Relaxed structures: amorphous Ge27Te56Se17

A learned potential made each cell by melting and quenching, and DFT then relaxed it at 0 K.

A cell of the glass, with its volume free (27 Ge, 17 Se and 56 Te atoms), relaxed in r2SCAN+rVV10:
100
Lattice="14.975 0 0 0 14.975 0 0 0 14.975" pbc="T T T"
Ge 7.389 3.251 0.685
Te 8.023 8.772 0.725
Te 1.928 14.318 0.669
Te 4.868 3.738 1.086
Se 12.031 10.199 1.145
Te 1.233 3.706 1.391
Ge 0.374 8.155 1.363
Ge 12.962 0.829 1.683
Te 5.733 6.255 1.812
Se 6.001 12.173 1.797
Se 11.088 14.333 1.934
Ge 10.217 8.981 2.181
Te 1.674 10.204 2.44
Te 12.597 3.153 2.716
Ge 7.228 10.306 2.682
Te 8.702 2.761 2.909
Te 14.464 14.031 2.908
Se 5.222 0.639 2.983
Te 10.088 6.374 2.991
Te 14.05 6.734 3.069
Te 1.975 0.221 3.34
Se 9.38 10.66 3.693
Ge 5.654 13.382 3.836
Ge 7.213 5.574 3.934
Te 2.924 6.342 4.239
Te 5.414 9.246 4.182
Ge 6.699 1.908 4.405
Ge 0.955 4.359 4.566
Te 11.454 1.758 4.832
Ge 0.748 7.578 4.89
Se 7.703 13.265 4.941
Te 0.496 10.172 4.959
Se 5.714 3.972 5.108
Te 11.378 6.018 5.4
Te 3.647 12.785 5.381
Te 7.042 7.593 5.675
Te 10.875 12.872 6.073
Te 2.795 2.998 6.242
Te 13.903 2.273 6.279
Te 12.529 9.403 6.269
Te 7.201 0.464 6.565
Te 9.037 4.744 6.668
Te 0.007 6.117 6.886
Ge 2.726 5.621 7.195
Te 14.899 13.299 7.202
Se 3.522 9.021 7.296
Ge 4.558 11.178 7.261
Ge 12.8 11.766 7.38
Te 7.162 10.82 7.462
Te 10.775 0.158 7.608
Te 10.283 8.991 7.93
Ge 13.404 0.339 7.954
Te 6.883 3.021 8.094
Ge 1.021 2.579 8.208
Ge 1.693 10.126 8.631
Se 12.515 4.352 8.814
Ge 10.151 4.522 9.069
Se 2.322 0.806 9.199
Te 5.428 5.782 9.234
Te 3.281 12.199 9.24
Te 6.884 13.416 9.744
Te 1.455 4.726 9.771
Te 7.124 9.586 9.973
Te 12.816 11.705 9.985
Te 8.788 2.51 10.055
Se 13.575 7.985 10.128
Ge 11.644 9.381 10.116
Te 9.623 13.168 10.243
Te 13.475 0.885 10.523
Ge 5.046 8.044 10.54
Ge 12.519 5.919 10.632
Se 10.17 6.178 10.833
Te 2.409 8.415 10.791
Te 5.482 0.463 11.032
Te 3.944 4.296 10.989
Ge 1.014 0.632 11.143
Te 7.094 5.269 12.321
Te 10.274 9.274 12.329
Te 1.555 13.361 12.375
Te 5.28 11.419 12.496
Ge 10.091 11.853 12.477
Ge 4.184 13.813 12.638
Se 1.688 2.381 12.665
Te 13.681 4.971 12.774
Te 5.641 7.557 13.057
Se 14.645 10.115 13.219
Ge 1.855 9.054 13.321
Se 12.139 12.838 13.29
Te 10.208 1.526 13.583
Te 7.515 1.282 13.98
Se 13.571 1.037 14.34
Te 12.181 6.556 14.387
Te 8.493 12.606 14.369
Te 8.788 5.155 14.496
Te 3.737 10.447 14.561
Ge 10.595 14.103 14.6
Te 1.884 6.816 14.705
Ge 0.836 1.764 14.805
Se 4.398 14.795 14.83
Ge 13.524 8.788 14.877

A cell of the glass, with its volume free (27 Ge, 17 Se and 56 Te atoms), relaxed in r2SCAN+rVV10:
100
Lattice="15.0497 0 0 0 15.0497 0 0 0 15.0497" pbc="T T T"
Ge 14.612 4.238 0.341
Te 11.648 8.416 0.385
Te 7.069 15.037 0.392
Te 5.414 11.428 0.478
Ge 14.132 7.418 0.663
Se 1.215 2.607 0.815
Ge 7.045 2.699 1.416
Ge 2.8 8.273 1.523
Te 0.444 9.449 1.472
Ge 3.146 4.022 1.553
Ge 5.314 13.674 1.721
Te 3.027 14.877 1.802
Te 9.712 6.361 1.88
Ge 12.121 0.002 2.061
Te 11.148 2.386 2.054
Se 13.765 5.584 2.15
Ge 10.988 11.463 2.328
Se 8.874 10.38 2.451
Te 4.014 10.289 2.71
Se 10.323 13.691 2.829
Te 4.245 1.991 3.022
Se 7.753 5.036 3.029
Te 2.613 6.395 3.347
Se 13.857 0.448 3.608
Ge 9.178 8.281 3.577
Se 12.676 10.523 3.686
Se 0.989 12.267 3.906
Te 6.463 13.297 4.076
Te 6.726 7.754 4.256
Se 8.075 1.647 4.753
Ge 14.352 13.569 4.91
Ge 8.706 3.943 4.991
Te 2.701 8.724 5.047
Se 11.075 4.297 5.07
Te 2.316 2.912 5.468
Te 10.971 8.322 5.48
Ge 12.467 12.068 5.536
Ge 0.708 10.51 5.687
Te 6.303 10.018 5.784
Te 4.785 14.527 5.84
Te 4.877 3.945 6.08
Te 10 12.604 6.056
Ge 6.231 1.631 6.324
Ge 10.442 6.026 6.605
Te 0.116 4.114 6.767
Te 0.617 14.751 6.812
Te 2.832 11.553 7.019
Te 8.099 5.031 7.3
Te 11.528 1.115 7.354
Se 13.111 10.86 7.503
Te 1.508 7.621 7.962
Te 5.681 8.38 8.01
Ge 10.805 11.265 8.14
Te 8.941 9.281 8.189
Se 6.612 12.395 8.258
Ge 13.847 0.677 8.381
Se 7.36 1.294 8.431
Se 11.951 6.463 8.437
Ge 3.308 9.459 8.445
Te 14.779 3.002 9.266
Te 3.825 0.582 9.359
Ge 6.179 14.479 9.391
Ge 10.287 7.509 9.807
Ge 8.073 11.278 9.834
Te 0.756 12.697 9.811
Te 2.818 4.029 9.87
Te 10.669 0.977 9.995
Se 10.157 12.415 10.14
Te 5.561 4.466 10.322
Te 13.345 14.13 10.472
Te 1.085 6.855 10.586
Te 11.029 3.598 10.79
Te 3.74 10.29 10.891
Te 8.871 5.64 11.028
Te 4.815 7.09 10.985
Ge 2.254 14.509 11.123
Se 11.402 8.768 11.43
Te 14.555 9.05 11.458
Ge 1.308 10.837 11.695
Te 6.954 14.046 11.79
Te 0.47 1.178 12.075
Ge 7.188 7.682 12.222
Te 7.032 10.456 12.15
Te 7.736 1.757 12.401
Te 2.373 3.149 12.513
Se 3.459 13.439 12.913
Ge 9.802 8.509 13.283
Te 10.169 0.207 13.447
Te 12.852 3.711 13.464
Ge 5.35 1.228 13.704
Te 9.379 11.166 13.657
Te 0.465 6.198 13.873
Te 1.487 12.168 13.924
Te 3.685 7.458 14.23
Te 8.64 3.927 14.348
Ge 10.796 2.513 14.529
Te 12.821 14.329 14.696
Te 5.185 3.83 14.753
Te 6.446 7.671 14.765
Te 12.21 11.385 15.01

A cell of the glass, with its volume free (27 Ge, 17 Se and 56 Te atoms), relaxed in r2SCAN+rVV10:
100
Lattice="15.1949 0 0 0 15.1949 0 0 0 15.1949" pbc="T T T"
Se 14.064 1.661 0.373
Se 9.226 12.108 0.483
Te 14.193 12.737 0.471
Te 4.444 13.365 0.518
Ge 0.313 14.96 0.797
Ge 10.56 10.225 1.042
Ge 10.06 2.983 1.296
Se 7.938 4.089 1.358
Se 5.135 9.37 1.469
Te 11.833 4.842 1.846
Te 0.617 4.545 1.978
Ge 2.762 6.047 2.006
Se 4.945 5.128 2.136
Te 9.105 8.297 2.081
Ge 2.816 1.928 2.233
Te 13.926 8.521 2.209
Te 5.42 1.051 2.715
Ge 7.12 9.848 2.737
Te 7.924 12.351 2.686
Ge 12.29 10.479 2.753
Te 9.805 1.15 3.142
Te 1.291 15.076 3.161
Te 13.378 12.774 3.256
Ge 4.033 9.652 3.563
Te 2.917 12.002 3.596
Ge 5.261 3.386 3.848
Te 2.131 7.831 3.791
Te 10.745 5.146 4.331
Se 13.265 1.851 4.701
Te 10.756 10.072 4.831
Ge 11.033 2.61 4.906
Te 3.053 2.645 5.055
Te 6.167 9.401 5.124
Se 14.996 5.203 5.359
Se 0.28 9.811 5.423
Te 7.129 4.094 5.532
Ge 1.76 11.645 5.928
Te 3.959 6.553 6.04
Te 12.205 12.043 6.139
Ge 1.996 4.813 6.224
Te 6.618 12.97 6.201
Te 5.035 0.035 6.383
Ge 14.127 3.201 6.459
Te 0.79 14.012 6.644
Te 9.171 13.647 6.969
Ge 13.864 10.218 7.098
Te 12.746 7.829 7.286
Te 10.399 2.214 7.416
Te 3.64 10.715 7.536
Te 5.355 4.597 7.589
Te 0.637 1.785 7.753
Te 8.609 8.297 7.751
Te 12.235 4.156 8.06
Te 1.61 7.378 8.44
Te 1.585 4.491 8.747
Ge 10.865 8.721 8.903
Ge 14.932 13.178 8.89
Ge 4.589 14.753 8.944
Se 12.878 14.381 9.128
Se 14.821 10.815 9.171
Ge 9.349 12.411 9.363
Te 7.174 2.456 9.613
Te 3.522 12.452 9.637
Se 11.219 10.945 9.695
Se 7.157 11.527 9.78
Te 14.472 7.549 9.936
Ge 7.506 9.184 9.946
Te 6.886 14.997 10.245
Te 5.177 8.131 10.281
Te 3.18 1.106 10.592
Te 10.978 7.152 10.977
Te 0.775 13.553 11.241
Ge 5.148 2.686 11.258
Te 9.779 14.174 11.321
Se 4.194 4.912 11.384
Ge 6.51 6.048 11.38
Ge 13.583 14.649 11.398
Se 13.811 1.82 11.634
Te 1.247 8.157 11.929
Te 8.898 8.616 12.111
Te 4.087 10.073 12.794
Se 1.163 3.92 12.919
Te 9.651 4.133 12.856
Te 11.88 13.392 12.931
Te 15.1 10.04 13.393
Ge 0.072 1.857 13.512
Te 6.224 13.418 13.624
Te 5.876 2.112 13.742
Te 6.601 10.658 13.759
Te 13.424 6.122 13.855
Ge 4.095 4.723 14.003
Se 6.257 6.252 13.978
Te 2.057 0.226 14.088
Te 10.379 1.847 14.165
Ge 7.463 4.179 14.244
Se 11.412 9.523 14.157
Ge 0.565 5.386 14.71
Te 2.539 7.141 14.748
Ge 13.486 8.529 14.847
Te 2.535 11.483 14.769

A cell of the glass, with its volume free (27 Ge, 17 Se and 56 Te atoms), relaxed in r2SCAN+rVV10:
100
Lattice="14.9783 0 0 0 14.9783 0 0 0 14.9783" pbc="T T T"
Te 11.944 11.314 0.119
Ge 6.02 13.209 0.211
Se 11.031 3.463 0.276
Ge 12.194 1.384 0.44
Te 2.874 3.241 0.393
Se 14.622 5.011 0.69
Ge 14.466 11.03 0.802
Te 5.449 2.612 1.007
Te 11.264 7.444 1.334
Te 8.351 12.691 1.271
Ge 12.351 5.058 1.481
Se 6.691 8.817 1.595
Se 0.044 13.183 1.63
Te 4.35 14.042 2.01
Te 8.542 5.263 2.071
Te 3.542 11.393 2.24
Te 2.199 8.184 2.272
Se 11.901 0.124 2.475
Te 8.578 1.369 2.817
Te 14.627 9.31 2.78
Ge 7.39 7.236 3.243
Ge 5.775 10.32 3.226
Te 1.526 5.736 3.481
Ge 10.923 1.922 3.699
Ge 7.581 3.553 3.77
Te 7.477 12.207 3.834
Te 5.036 2.981 3.857
Te 12.442 4.157 3.921
Ge 10.894 8.104 3.868
Te 11.71 10.567 3.913
Te 5.2 6.472 4.385
Te 14.524 0.646 4.504
Te 1.643 2.431 4.46
Se 8.751 8.198 4.932
Te 0.282 12.133 4.979
Te 5.21 9.038 5.45
Te 12.434 6.924 5.671
Se 1.876 10.279 5.739
Se 8.521 4.215 5.846
Se 11.218 1.327 6.005
Te 1.621 6.204 6.187
Te 3.829 13.746 6.294
Te 12.984 9.638 6.46
Se 7.452 0.499 6.627
Ge 9.148 2.176 6.873
Se 4.687 3.011 6.85
Ge 1.329 13.429 6.972
Te 10.991 13.195 7.117
Te 14.562 0.378 7.305
Ge 0.985 2.798 7.301
Ge 3.673 5.112 7.428
Te 7.171 11.54 7.639
Se 13.8 3.958 7.939
Ge 8.544 13.747 7.88
Ge 1.521 10.162 8.105
Te 10.876 10.528 8.187
Ge 4.767 12.361 8.287
Te 5.747 6.367 8.483
Ge 6.494 3.597 8.601
Te 14.78 8.344 8.777
Te 9.663 7.334 8.856
Te 3.984 9.898 8.943
Se 0.889 12.281 8.997
Te 9.53 3.212 9.23
Te 12.282 2.391 9.333
Ge 3.057 2.258 9.433
Se 2.327 4.798 9.418
Te 12.088 6.453 10.01
Se 4.45 13.902 10.069
Te 8.592 14.566 10.377
Se 5.271 2.681 10.513
Ge 4.231 5.947 10.758
Te 14.707 0.734 10.964
Ge 12.693 8.969 11.017
Te 12.478 12.458 11.011
Ge 6.388 13.498 11.341
Se 14.485 4.768 11.434
Ge 8.98 7.264 11.388
Te 2.836 8.197 11.49
Te 9.783 11.721 11.521
Te 2.143 1.7 11.902
Te 6.66 10.948 11.915
Ge 13.097 2.722 12.064
Te 6.52 7.46 12.253
Te 10.236 5.148 12.361
Te 7.936 3.622 12.726
Te 10.283 9.151 12.704
Ge 3.801 4.187 12.82
Te 2.112 13.185 13.344
Te 6.187 0.092 13.386
Ge 14.859 5.94 13.443
Te 10.917 0.166 13.535
Te 13.625 8.17 13.52
Te 0.844 10.669 13.54
Ge 12.705 13.229 13.478
Te 2.478 6.545 13.741
Te 4.929 11.04 14.141
Te 6.155 5.192 14.16
Ge 14.901 14.085 14.379
Te 14.742 1.666 14.931

A cell of the glass, with its volume free (27 Ge, 17 Se and 56 Te atoms), relaxed in r2SCAN+rVV10:
100
Lattice="15.0137 0 0 0 15.0137 0 0 0 15.0137" pbc="T T T"
Ge 12.67 6.761 0.111
Se 5.466 10.924 0.078
Te 8.041 4.585 0.31
Te 14.242 14.475 0.449
Ge 4.67 0.592 0.922
Te 8.541 1.81 1.04
Se 0.122 7.716 1.029
Se 2.096 4.595 1.053
Ge 1.532 0.275 1.361
Te 8.947 12.757 1.392
Te 13.044 4.261 1.574
Te 12.911 10.824 1.587
Ge 0.268 5.624 2.148
Se 11.308 7.625 2.234
Te 3.966 7.994 2.225
Te 3.348 13.523 2.193
Ge 0.341 11.996 2.279
Te 5.347 2.55 2.484
Ge 2.896 3.349 2.889
Te 11.242 0.49 3.004
Ge 13.849 8.594 3.116
Se 1.239 1.649 3.338
Se 9.519 4.329 3.317
Ge 11.566 5.557 3.338
Te 8.948 10.775 3.314
Ge 11.453 11.289 3.7
Te 6.023 7.772 4.016
Se 1.056 10.182 3.979
Ge 3.997 0.216 4.416
Te 0.336 6.171 4.648
Ge 11.743 13.542 4.614
Te 6.09 5.065 4.688
Te 12.311 2.141 4.926
Te 6.47 13.7 4.857
Te 3.248 4.838 5.031
Te 14.299 13.707 5.02
Te 5.164 11.176 5.144
Ge 9.917 3.152 5.421
Te 7.759 1.77 5.5
Se 12.448 10.014 5.46
Ge 14.571 11.153 5.569
Te 12.487 5.753 5.816
Te 3.376 8.251 6.338
Te 2.536 13.965 6.376
Te 9.139 9.174 6.482
Se 4.571 2.398 6.649
Te 10.286 13.846 6.758
Te 9.892 5.218 6.983
Ge 6.796 10.218 6.998
Ge 5.294 13.55 7.346
Se 0.813 2.438 7.583
Ge 2.801 1.171 7.756
Te 1.079 8.152 7.872
Te 5.557 8.16 8.056
Te 0.217 10.762 8.068
Te 6.302 1.078 8.227
Se 7.443 12.102 8.398
Te 10.488 10.337 8.606
Ge 11.819 14.643 8.705
Se 12.338 1.996 8.771
Te 6.819 4.725 9.078
Te 3.515 11.358 9.139
Ge 14.568 1.3 9.267
Te 11.815 8.001 9.257
Te 14.211 13.731 9.283
Te 9.206 3.568 9.776
Te 13.511 5.149 9.81
Te 3.952 0.827 10.048
Te 2.616 5.377 10.225
Ge 5.884 11.544 10.194
Te 10.159 14.171 10.671
Ge 0.359 6.298 11.276
Se 0.12 8.619 11.415
Te 6.997 6.243 11.535
Se 6.808 9.746 11.481
Te 0.494 1.915 11.626
Te 7.849 1.988 11.714
Te 2.691 11.215 11.743
Te 11.071 8.391 11.921
Te 6.171 13.441 11.923
Te 1.719 13.837 11.935
Ge 13.613 3.655 11.973
Ge 4.296 5.978 12.128
Te 13.101 11.509 12.376
Te 11.866 15.012 12.667
Te 11.381 2.718 12.957
Ge 6.908 4.025 13.028
Te 3.268 8.028 13.312
Ge 13.552 8.996 13.295
Ge 6.964 11.329 13.284
Se 4.554 3.994 13.431
Se 14.798 5.241 13.363
Te 10.369 6.086 13.37
Ge 0.067 12.676 13.637
Te 9.471 11.527 14.009
Te 6.8 0.403 14.431
Te 7.555 7.575 14.446
Se 2.786 1.242 14.625
Te 1.334 10.829 14.941
Ge 5.227 8.528 15.009

A cell of the glass, with its volume free (27 Ge, 17 Se and 56 Te atoms), relaxed in r2SCAN+rVV10:
100
Lattice="14.9851 0 0 0 14.9851 0 0 0 14.9851" pbc="T T T"
Se 10.192 1.092 0.016
Te 11.164 5.63 0.162
Te 4.069 14.634 0.224
Se 0.632 12.5 0.345
Te 13.629 2.52 0.631
Te 13.13 9.991 0.698
Ge 1.562 14.649 0.723
Te 4.997 6.294 0.914
Ge 10.541 10.473 0.939
Ge 5.008 8.863 1.291
Te 6.972 13.061 1.717
Te 3.209 2.83 1.91
Te 14.102 6.272 1.921
Se 12.551 14.248 2.122
Ge 9.594 1.61 2.283
Te 7.115 2.452 2.293
Ge 14.527 12.866 2.438
Te 3.108 10.212 2.494
Ge 4.459 13.445 2.645
Te 7.171 8.678 2.691
Te 9.163 5.714 3.024
Te 1.543 6.776 3.173
Te 10.947 3.636 3.327
Te 13.908 10.484 3.35
Te 1.055 14.925 3.262
Ge 7.612 11.165 3.356
Ge 5.812 0.539 3.502
Te 10.235 10.854 3.566
Te 10.181 14.606 3.885
Te 2.017 4.193 4.081
Te 5.185 4.969 4.828
Ge 3.931 10.026 4.992
Te 12.684 7.331 5.222
Te 7.707 14.565 5.175
Te 4.836 2.229 5.591
Te 7.815 5.557 5.624
Te 6.138 11.425 5.603
Te 13.75 2.43 5.725
Se 4.448 7.817 5.713
Ge 6.9 8.425 5.718
Se 1.978 10.969 6.018
Se 13.632 13.462 6.029
Se 10.067 11.755 6.643
Te 1.358 6.348 6.832
Te 10.424 7.754 6.754
Te 7.284 1.804 6.876
Ge 12.998 0.457 7.181
Ge 13.779 6.056 7.241
Ge 12.209 12.061 7.374
Te 2.706 0.143 7.59
Te 12.322 3.936 7.582
Se 13.622 10.182 7.644
Te 10.465 1.017 7.715
Ge 2.447 11.353 8.375
Te 7.445 8.587 8.551
Ge 11.965 8.762 8.627
Te 6.922 5.917 8.695
Te 8.042 12.656 8.84
Se 4.073 3.955 8.864
Te 4.96 10.578 8.887
Ge 1.137 13.579 9.017
Te 2.472 5.873 9.326
Ge 2.724 2.004 9.413
Se 13.309 6.969 9.409
Ge 10.082 14.099 9.485
Se 12.182 12.962 9.609
Te 14.036 0.521 9.682
Te 0.328 2.972 9.695
Te 8.129 2.983 9.9
Te 1.348 9.487 10.116
Te 6.034 14.06 10.354
Te 10.726 9.846 10.67
Te 9.437 6.581 11.193
Ge 3.855 9.698 11.168
Ge 7.66 0.8 11.328
Te 3.678 1.087 11.645
Te 5.211 7.494 11.608
Te 1.989 13.669 11.566
Te 0.003 11.367 11.684
Se 9.796 14.809 11.719
Se 11.574 3 11.884
Ge 9.42 4.082 11.886
Te 12.699 9.036 12.442
Se 14.334 5.35 12.739
Se 3.459 4.291 12.952
Te 13.219 14.153 13.052
Te 3.931 11.381 13.222
Ge 10.808 7.387 13.261
Te 6.694 1.471 13.626
Ge 3.833 6.555 13.603
Ge 12.638 4.042 13.724
Te 0.435 1.389 13.807
Te 1.698 7.983 14.022
Te 8.013 3.869 14.056
Se 5.795 10.108 14.387
Se 9.992 12.293 14.481
Te 9.036 8.775 14.555
Ge 1.917 3.616 14.685
Ge 0.549 5.749 14.772
Ge 11.512 14.064 14.968
